Relaxed structures: Pnnm FeP2(010) on Imma MgB7(011)

6 cells of FeP2(010) on 2 of MgB7(011), with [102] along [1-11]; the film is strained by +0.2% and −2.0% in the plane and +0.5% along its normal. The learned potential PET-MAD placed the film on the substrate, for up to three pairs of terminations. DFT then relaxed up to 6 Å on each side of the interface, with the rest of the substrate held and the rest of the film rigid, and the same atoms of each slab alone.

The interface (168 B, 48 Fe, 24 Mg and 96 P atoms), relaxed in r2SCAN+rVV10:
336
Lattice="-2.9772 6.5951 0 -8.9317 -6.5951 0 0 0 53.76" pbc="T T F"
B -6.804 -4.416 6.658
B -10.309 0.401 6.703
B -7.551 0.41 6.704
B -4.354 0.401 6.703
B -1.597 0.41 6.704
B -8.08 2.177 6.653
B -3.826 2.179 6.658
B -2.126 2.177 6.653
Mg -5.931 -2.177 6.801
Mg -2.954 4.418 6.801
B -8.934 -0.608 6.943
B -2.979 -0.608 6.943
B -8.931 -6.306 7.234
B -5.954 0.289 7.234
B -9.841 -3.606 7.63
B -8.021 -3.606 7.628
B -8.931 1.001 7.578
B -2.976 1.001 7.578
B -6.864 2.989 7.63
B -5.044 2.99 7.628
B -8.93 -2.066 7.868
B -2.975 -2.066 7.868
B -8.932 -4.876 8.451
B -5.955 1.719 8.451
B -10.38 -2.499 8.911
B -7.48 -2.501 8.908
B -4.426 -2.499 8.911
B -4.503 4.094 8.908
B -5.954 -1.728 9.044
Mg -10.445 -0.088 9.001
Mg -7.42 -0.091 9
Mg -4.491 -0.089 9.001
Mg -1.465 -0.091 9
B -2.977 4.867 9.044
B -7.465 -4.229 9.296
B -8.931 1.473 9.343
B -2.977 1.473 9.343
B -7.421 2.367 9.298
B -4.488 2.366 9.296
B -1.466 2.367 9.298
B -8.931 -1.788 9.717
B -2.976 -1.788 9.717
B -8.931 -4.616 10.292
B -5.954 1.979 10.292
B -9.85 -3.074 10.564
B -8.012 -3.074 10.562
B -5.955 -1.039 10.645
B -8.932 -0.208 10.605
B -2.978 -0.208 10.605
B -6.872 3.521 10.564
B -5.034 3.521 10.562
B -2.977 5.556 10.645
B -8.932 -5.957 11.379
B -5.954 0.638 11.379
B -10.438 -0.431 11.501
B -7.426 -0.431 11.501
B -4.483 -0.431 11.501
B -1.471 -0.431 11.501
Mg -8.932 1.877 11.554
Mg -2.977 1.877 11.554
B -6.881 -2.19 11.651
B -5.028 -2.19 11.651
B -3.904 4.406 11.651
B -2.05 4.406 11.651
B -10.982 0.485 12.921
B -6.881 0.485 12.921
B -5.027 0.485 12.921
B -0.927 0.485 12.921
Mg -8.932 -3.581 13.017
Mg -5.955 3.014 13.017
B -10.438 -1.274 13.071
B -7.426 -1.274 13.071
B -4.483 -1.274 13.071
B -4.448 5.321 13.071
B -5.955 -2.342 13.193
B -2.977 4.253 13.193
B -8.932 -1.445 13.929
B -2.977 -1.445 13.929
B -5.954 -0.657 13.941
B -2.977 5.938 13.941
B -9.859 1.345 14.028
B -8.005 1.345 14.028
B -3.904 1.345 14.028
B -2.05 1.345 14.028
B -5.954 -3.718 14.261
B -2.977 2.877 14.261
B -8.932 0.075 14.882
B -2.977 0.075 14.882
B -7.426 -4.1 15.267
B -8.932 -3.226 15.312
B -7.461 2.495 15.267
B -4.448 2.495 15.267
B -1.506 2.495 15.267
B -5.955 3.369 15.312
Mg -10.42 -1.667 15.481
Mg -7.443 -1.667 15.481
Mg -4.466 -1.667 15.481
Mg -4.466 4.928 15.481
B -5.954 -0.108 15.649
B -2.977 6.487 15.649
B -10.403 0.765 15.695
B -7.461 0.765 15.695
B -4.448 0.765 15.695
B -1.506 0.765 15.695
B -5.955 -3.41 16.079
B -2.977 3.185 16.079
B -8.932 0.383 16.701
B -2.977 0.383 16.701
B -6.881 -4.68 16.934
B -8.005 1.915 16.934
B -3.904 1.915 16.934
B -2.05 1.915 16.934
B -8.932 -2.678 17.021
B -5.955 -1.889 17.033
B -5.955 3.917 17.021
B -2.977 4.706 17.033
B -8.932 -0.993 17.769
B -2.977 -0.993 17.769
Mg -8.932 -6.348 17.945
B -10.403 -2.061 17.891
B -7.461 -2.061 17.891
B -4.448 -2.061 17.891
Mg -5.955 0.247 17.945
B -4.483 4.534 17.891
B -9.859 -3.82 18.041
B -8.005 -3.82 18.041
B -6.881 2.775 18.041
B -5.028 2.775 18.041
B -9.859 -1.145 19.311
B -8.005 -1.145 19.311
B -3.904 -1.145 19.311
B -2.05 -1.145 19.311
Mg -8.932 1.383 19.408
Mg -2.977 1.383 19.408
B -10.403 -2.904 19.461
B -7.461 -2.904 19.461
B -4.448 -2.904 19.461
B -4.483 3.691 19.461
B -8.932 -3.972 19.583
B -5.955 2.623 19.583
B -5.964 -3.068 20.345
B -8.929 -2.301 20.317
B -2.967 3.519 20.319
B -5.96 4.302 20.321
B -10.971 -0.264 20.404
B -6.901 -0.261 20.432
B -5.034 -0.269 20.422
B -0.907 -0.274 20.388
B -8.921 -5.332 20.638
B -5.964 1.259 20.656
B -5.962 -1.534 21.276
B -2.972 5.036 21.257
B -1.464 0.863 21.63
B -10.438 0.9 21.671
B -7.429 0.889 21.706
B -4.494 0.871 21.666
B -2.973 1.735 21.703
B -8.936 1.766 21.784
Mg -4.48 3.276 21.828
Mg -10.39 -3.307 21.877
Mg -4.493 -3.254 21.943
Mg -7.424 -3.222 22.017
B -8.936 -1.663 21.954
B -2.974 -1.714 21.992
B -1.45 -0.872 22.03
B -10.454 -0.835 22.046
B -7.427 -0.838 22.108
B -4.495 -0.849 22.094
B -8.928 -5.051 22.471
B -5.966 1.553 22.485
B -5.968 -1.245 23.1
B -2.978 5.351 23.093
B -0.923 0.27 23.245
B -10.993 0.316 23.306
B -5.048 0.296 23.347
B -6.884 0.291 23.384
B -5.926 3.074 23.439
B -2.974 2.272 23.45
B -5.917 -4.288 23.6
B -8.961 -3.638 23.575
Mg -9.581 -1.454 24.108
B -5.986 -2.634 24.157
Mg -2.679 -1.235 24.189
B -4.421 2.979 24.246
B -2.959 3.933 24.21
B -2.041 1.051 24.31
B -7.406 2.876 24.344
B -1.581 2.876 24.34
B -7.474 -3.778 24.404
B -3.865 1.079 24.392
B -8.041 1.046 24.526
B -9.881 1.148 24.587
P -5.861 -2.218 26.005
P -10.826 -0.257 26.033
P -8.329 -1.331 26.117
P -1.284 1.351 26.053
P -4.011 2.023 26.116
P -6.625 3.254 26.094
Fe -8.124 -4.827 26.635
Fe -4.645 4.053 26.605
Fe -8.893 0.687 26.657
Fe -4 -1.316 26.846
Fe -6.509 -0.312 26.84
Fe -2.297 3.131 26.76
P -2.049 -0.399 27.343
P -6.456 -3.808 27.409
P -9.093 -2.856 27.416
P -7.156 1.697 27.516
P -2.737 5.046 27.538
P -4.668 0.6 27.574
P -8.713 -5.418 28.727
P -4.31 -2.1 28.831
P -6.837 -1.042 28.827
P -9.293 0.027 28.775
P -2.386 2.324 28.767
P -4.89 3.391 28.754
Fe -6.194 -3.015 29.52
Fe -8.718 -1.968 29.544
Fe -1.732 0.329 29.493
Fe -11.205 -0.827 29.561
Fe -4.263 1.399 29.552
Fe -6.734 2.474 29.553
P -4.165 4.9 30.248
P -8.095 -3.939 30.26
P -10.613 -2.819 30.286
P -3.615 -0.584 30.284
P -6.142 0.486 30.294
P -8.623 1.564 30.268
P -5.883 -2.269 31.607
P -8.364 -1.17 31.607
P -10.845 -0.07 31.607
P -1.417 1.029 31.607
P -3.898 2.128 31.607
P -6.38 3.227 31.607
Fe -8.456 -4.663 32.352
Fe -3.99 -1.366 32.352
Fe -6.471 -0.267 32.352
Fe -8.952 0.833 32.352
Fe -2.005 3.031 32.352
Fe -4.486 4.13 32.352
P -6.561 -3.759 33.097
P -9.042 -2.66 33.097
P -2.095 -0.462 33.097
P -4.576 0.637 33.097
P -7.057 1.737 33.097
P -2.591 5.034 33.097
P -8.791 -5.409 34.434
P -4.325 -2.111 34.434
P -6.806 -1.012 34.434
P -9.287 0.087 34.434
P -2.34 2.285 34.434
P -4.821 3.385 34.434
Fe -6.222 -3.015 35.178
Fe -8.703 -1.915 35.178
Fe -11.184 -0.816 35.178
Fe -1.756 0.283 35.178
Fe -4.237 1.382 35.178
Fe -6.719 2.481 35.178
P -8.117 -3.917 35.924
P -10.598 -2.818 35.924
P -3.651 -0.619 35.924
P -6.132 0.48 35.924
P -8.613 1.579 35.924
P -4.147 4.877 35.924
P -5.883 -2.269 37.257
P -8.364 -1.17 37.257
P -10.845 -0.07 37.257
P -1.417 1.029 37.257
P -3.898 2.128 37.257
P -6.38 3.227 37.257
Fe -8.456 -4.663 38.003
Fe -3.99 -1.366 38.003
Fe -6.471 -0.267 38.003
Fe -8.952 0.833 38.003
Fe -2.005 3.031 38.003
Fe -4.486 4.13 38.003
P -6.561 -3.759 38.748
P -9.042 -2.66 38.748
P -2.095 -0.462 38.748
P -4.576 0.637 38.748
P -7.057 1.737 38.748
P -2.591 5.034 38.748
P -8.791 -5.409 40.084
P -4.325 -2.111 40.084
P -6.806 -1.012 40.084
P -9.287 0.087 40.084
P -2.34 2.285 40.084
P -4.821 3.385 40.084
Fe -6.222 -3.015 40.828
Fe -8.703 -1.915 40.828
Fe -11.184 -0.816 40.828
Fe -1.756 0.283 40.828
Fe -4.237 1.382 40.828
Fe -6.719 2.481 40.828
P -8.117 -3.917 41.574
P -10.598 -2.818 41.574
P -3.651 -0.619 41.574
P -6.132 0.48 41.574
P -8.613 1.579 41.574
P -4.147 4.877 41.574
P -5.88 -2.259 42.891
P -8.361 -1.159 42.891
P -10.842 -0.06 42.891
P -1.414 1.039 42.891
P -3.895 2.138 42.891
P -6.376 3.237 42.891
Fe -8.459 -4.668 43.628
Fe -3.993 -1.37 43.628
Fe -6.474 -0.271 43.628
Fe -8.955 0.828 43.628
Fe -2.008 3.027 43.628
Fe -4.489 4.126 43.628
P -6.568 -3.77 44.364
P -9.049 -2.67 44.364
P -2.102 -0.472 44.364
P -4.583 0.627 44.364
P -7.064 1.726 44.364
P -2.598 5.024 44.364
P -8.814 -5.458 45.717
P -4.348 -2.16 45.717
P -6.829 -1.061 45.717
P -9.31 0.038 45.717
P -2.363 2.237 45.717
P -4.844 3.336 45.717
Fe -6.253 -3.086 46.347
Fe -8.734 -1.987 46.347
Fe -11.215 -0.888 46.347
Fe -1.787 0.211 46.347
Fe -4.268 1.31 46.347
Fe -6.749 2.41 46.347
P -8.125 -3.962 47.224
P -10.606 -2.862 47.224
P -3.659 -0.664 47.224
P -6.14 0.435 47.224
P -8.621 1.534 47.224
P -4.156 4.832 47.224

The strained slab of Pnnm FeP2(010) alone (48 Fe and 96 P atoms), relaxed in r2SCAN+rVV10:
144
Lattice="-2.9772 6.5951 0 -8.9317 -6.5951 0 0 0 34.56" pbc="T T F"
P -5.887 -2.2 6.563
P -8.368 -1.101 6.563
P -10.849 -0.001 6.563
P -1.421 1.098 6.562
P -3.902 2.197 6.563
P -6.383 3.296 6.563
Fe -8.479 -4.629 7.506
Fe -4.013 -1.331 7.506
Fe -6.495 -0.232 7.506
Fe -8.976 0.867 7.506
Fe -2.029 3.065 7.506
Fe -4.51 4.165 7.506
P -6.558 -3.67 8.108
P -9.039 -2.57 8.108
P -2.092 -0.372 8.108
P -4.573 0.727 8.108
P -7.054 1.826 8.108
P -2.588 5.124 8.108
P -8.797 -5.33 9.484
P -4.331 -2.033 9.484
P -6.812 -0.934 9.484
P -9.293 0.166 9.484
P -2.346 2.364 9.484
P -4.827 3.463 9.484
Fe -6.22 -2.927 10.222
Fe -8.7 -1.828 10.222
Fe -11.182 -0.729 10.222
Fe -1.754 0.37 10.222
Fe -4.235 1.469 10.222
Fe -6.716 2.568 10.222
P -8.109 -3.823 10.962
P -10.59 -2.724 10.962
P -3.643 -0.526 10.962
P -6.124 0.573 10.962
P -8.605 1.672 10.962
P -4.139 4.97 10.962
P -5.881 -2.185 12.296
P -8.362 -1.086 12.296
P -10.843 0.013 12.296
P -1.415 1.113 12.296
P -3.896 2.212 12.296
P -6.377 3.311 12.296
Fe -8.454 -4.58 13.042
Fe -3.988 -1.282 13.042
Fe -6.469 -0.183 13.042
Fe -8.95 0.916 13.042
Fe -2.003 3.115 13.042
Fe -4.484 4.214 13.042
P -6.559 -3.676 13.787
P -9.04 -2.577 13.787
P -2.093 -0.378 13.787
P -4.574 0.721 13.787
P -7.055 1.82 13.787
P -2.589 5.118 13.787
P -8.789 -5.325 15.123
P -4.323 -2.028 15.123
P -6.804 -0.929 15.123
P -9.285 0.171 15.123
P -2.338 2.369 15.123
P -4.819 3.468 15.123
Fe -6.22 -2.931 15.867
Fe -8.701 -1.832 15.867
Fe -11.182 -0.732 15.867
Fe -1.754 0.367 15.867
Fe -4.235 1.466 15.867
Fe -6.716 2.565 15.867
P -8.115 -3.833 16.613
P -10.596 -2.734 16.613
P -3.649 -0.536 16.613
P -6.13 0.563 16.613
P -8.611 1.663 16.613
P -4.145 4.96 16.613
P -5.881 -2.185 17.946
P -8.362 -1.086 17.946
P -10.843 0.013 17.946
P -1.415 1.113 17.946
P -3.896 2.212 17.946
P -6.377 3.311 17.946
Fe -8.454 -4.58 18.692
Fe -3.988 -1.282 18.692
Fe -6.469 -0.183 18.692
Fe -8.95 0.916 18.692
Fe -2.003 3.115 18.692
Fe -4.484 4.214 18.692
P -6.559 -3.676 19.437
P -9.04 -2.577 19.437
P -2.093 -0.378 19.437
P -4.574 0.721 19.437
P -7.055 1.82 19.437
P -2.589 5.118 19.437
P -8.789 -5.325 20.773
P -4.323 -2.028 20.773
P -6.804 -0.929 20.773
P -9.285 0.171 20.773
P -2.338 2.369 20.773
P -4.819 3.468 20.773
Fe -6.22 -2.931 21.517
Fe -8.701 -1.832 21.517
Fe -11.182 -0.732 21.517
Fe -1.754 0.367 21.517
Fe -4.235 1.466 21.517
Fe -6.716 2.565 21.517
P -8.115 -3.833 22.263
P -10.596 -2.734 22.263
P -3.649 -0.536 22.263
P -6.13 0.563 22.263
P -8.611 1.663 22.263
P -4.145 4.96 22.263
P -5.878 -2.175 23.58
P -8.359 -1.076 23.58
P -10.84 0.024 23.58
P -1.412 1.123 23.58
P -3.893 2.222 23.58
P -6.374 3.321 23.58
Fe -8.457 -4.584 24.317
Fe -3.991 -1.287 24.317
Fe -6.472 -0.187 24.317
Fe -8.953 0.912 24.317
Fe -2.006 3.11 24.317
Fe -4.487 4.209 24.317
P -6.565 -3.686 25.053
P -9.046 -2.587 25.053
P -2.099 -0.388 25.053
P -4.58 0.711 25.053
P -7.062 1.81 25.053
P -2.596 5.108 25.053
P -8.812 -5.374 26.406
P -4.346 -2.076 26.406
P -6.827 -0.977 26.406
P -9.308 0.122 26.406
P -2.361 2.32 26.406
P -4.842 3.42 26.406
Fe -6.251 -3.003 27.037
Fe -8.732 -1.904 27.037
Fe -11.213 -0.804 27.037
Fe -1.785 0.295 27.037
Fe -4.266 1.394 27.037
Fe -6.747 2.493 27.037
P -8.123 -3.878 27.913
P -10.604 -2.779 27.913
P -3.657 -0.58 27.913
P -6.138 0.519 27.913
P -8.619 1.618 27.913
P -4.154 4.915 27.913
